Relaxed structures: Pnma Li3PO4(100) on Pna21 ZnSiN2(100)

1 cell of Li3PO4(100) on 1 of ZnSiN2(100), with [001] along [001]; the film is strained by +3.0% and +2.9% in the plane and −2.2% along its normal. The learned potential PET-MAD placed the film on the substrate, for up to three pairs of terminations. DFT then relaxed up to 6 Å on each side of the interface, with the rest of the substrate held and the rest of the film rigid, and the same atoms of each slab alone.

The interface (24 Li, 28 N, 32 O, 8 P, 14 Si and 14 Zn atoms), relaxed in r2SCAN+rVV10:
120
Lattice="5.0186 0 0 0 6.2443 0 0 0 50.4" pbc="T T F"
N 0.488 5.348 6.772
Zn 2.351 5.465 7.007
N 0.771 2.506 7.082
Si 2.385 2.41 7.331
N 3.296 3.793 7.549
Zn 5.017 0.754 7.6
Si 0.037 3.984 7.624
N 3.017 0.945 7.891
N 0.461 4.049 9.375
Si 2.495 0.767 9.592
Zn 2.489 3.928 9.575
N 0.776 0.621 9.657
N 3.289 5.623 10.229
Si 0.016 5.458 10.303
Zn 0.011 2.342 10.354
N 2.993 2.179 10.49
N 0.476 5.296 11.985
Zn 2.51 5.467 12.112
Si 2.506 2.341 12.168
N 0.771 2.505 12.257
N 3.28 3.739 12.839
Si 5.015 3.903 12.928
Zn 0 0.777 12.984
N 2.985 0.948 13.111
N 0.476 4.071 14.599
Zn 2.51 3.899 14.726
Si 2.506 0.781 14.783
N 0.771 0.617 14.871
Si 5.015 5.463 15.542
N 3.28 5.627 15.454
Zn 0 2.345 15.599
N 2.985 2.174 15.726
N 0.476 5.296 17.213
Zn 2.51 5.467 17.34
Si 2.506 2.341 17.397
N 0.771 2.505 17.486
N 3.28 3.739 18.068
Zn 0 0.777 18.213
Si 5.015 3.903 18.157
N 2.985 0.948 18.34
N 0.479 4.065 19.831
Si 2.513 0.792 20.017
Zn 2.511 3.909 19.952
N 0.771 0.623 20.113
N 3.285 5.626 20.666
Zn 5.011 2.345 20.819
Si 5.011 5.46 20.758
N 2.972 2.208 20.933
N 0.487 5.274 22.44
Zn 2.52 5.465 22.597
Si 2.541 2.288 22.651
N 0.788 2.489 22.793
Zn 4.923 0.772 23.303
N 3.28 3.722 23.319
Si 4.963 3.884 23.284
N 3.004 0.896 23.477
O 0.439 4.124 25.029
Li 2.577 3.775 25.15
Li 2.502 0.62 25.254
O 0.496 0.378 25.365
Li 0.493 2.188 26.019
P 4.975 5.33 25.974
O 3.449 5.29 26.054
O 2.466 2.242 26.352
O 0.575 5.13 27.362
Li 2.525 5.239 27.714
O 4.584 2.136 27.759
P 3.029 2.165 27.779
Li 0.531 0.591 28.507
O 2.514 0.876 28.476
O 2.547 3.415 28.553
Li 0.545 3.624 28.555
Li 3.056 0.563 30.316
Li 3.056 3.744 30.314
O 0.038 0.309 30.379
O 0.034 4 30.379
P 0.554 5.276 31.089
O 2.104 5.275 31.063
Li 0.026 2.154 31.182
O 3.008 2.154 31.415
O 0.041 5.276 32.541
Li 3.023 5.275 32.775
O 0.945 2.155 32.894
P 2.495 2.154 32.868
Li 5.012 0.623 33.641
O 3.011 0.876 33.577
O 3.015 3.43 33.578
Li 5.012 3.685 33.642
Li 2.503 0.565 35.406
Li 2.503 3.742 35.403
O 0.504 0.309 35.469
O 0.503 3.999 35.468
O 3.454 5.276 36.152
P 5.004 5.276 36.178
Li 0.514 2.154 36.271
O 2.55 2.154 36.505
O 0.498 5.275 37.631
Li 2.535 5.276 37.864
P 3.063 2.154 37.958
O 4.613 2.153 37.984
Li 0.546 0.623 38.73
O 2.544 0.878 38.669
O 2.547 3.432 38.666
Li 0.547 3.685 38.733
Li 3.058 0.558 40.488
Li 3.058 3.747 40.488
O 0.031 0.3 40.559
O 0.027 4.01 40.559
O 2.118 5.274 41.205
Li 0.048 2.154 41.275
P 0.574 5.276 41.258
O 2.979 2.152 41.522
O 0.11 5.278 42.736
O 0.944 2.156 43.03
P 2.508 2.154 43.003
Li 2.922 5.275 43.004
Li 4.924 0.691 43.594
Li 4.927 3.619 43.599
O 3.034 0.877 43.681
O 3.037 3.43 43.679

The strained slab of Pnma Li3PO4(100) alone (24 Li, 32 O and 8 P atoms), relaxed in r2SCAN+rVV10:
64
Lattice="5.0186 0 0 0 6.2443 0 0 0 32" pbc="T T F"
O 0.531 0.314 6.841
O 0.533 4.005 6.841
Li 2.42 0.499 6.925
Li 2.421 3.817 6.928
Li 0.424 2.159 7.524
P 0.005 5.281 7.518
O 3.459 5.28 7.493
O 2.617 2.158 7.791
O 0.477 5.281 8.999
Li 2.562 5.28 9.249
P 3.085 2.159 9.268
O 4.629 2.159 9.319
Li 0.551 0.629 10.036
O 2.542 0.892 9.969
O 2.54 3.425 9.967
Li 0.55 3.689 10.035
Li 3.057 0.569 11.794
Li 3.057 3.75 11.792
O 0.039 0.315 11.857
O 0.035 4.006 11.857
O 2.105 5.28 12.541
P 0.555 5.282 12.567
Li 0.027 2.16 12.66
O 3.009 2.16 12.893
O 0.043 5.282 14.019
P 2.497 2.159 14.346
Li 3.024 5.281 14.253
O 0.947 2.161 14.372
Li 5.013 0.629 15.118
O 3.012 0.882 15.055
O 3.016 3.435 15.056
Li 5.013 3.691 15.12
O 0.505 0.314 16.947
Li 2.504 0.571 16.884
Li 2.504 3.748 16.881
O 0.504 4.005 16.946
O 3.456 5.282 17.63
Li 0.515 2.159 17.749
P 5.006 5.282 17.656
O 2.552 2.16 17.983
O 0.499 5.281 19.109
Li 2.536 5.282 19.342
P 3.065 2.16 19.436
O 4.614 2.159 19.462
O 2.545 0.884 20.146
O 2.548 3.438 20.144
Li 0.548 0.628 20.208
Li 0.548 3.69 20.211
O 0.032 0.306 22.037
Li 3.059 0.564 21.966
Li 3.059 3.753 21.966
O 0.029 4.016 22.037
P 0.575 5.282 22.736
O 2.119 5.28 22.683
Li 0.049 2.16 22.753
O 2.98 2.158 23
O 0.111 5.284 24.214
O 0.945 2.162 24.508
P 2.509 2.16 24.481
Li 2.923 5.281 24.482
Li 4.925 0.697 25.072
Li 4.928 3.625 25.077
O 3.035 0.883 25.159
O 3.038 3.436 25.157
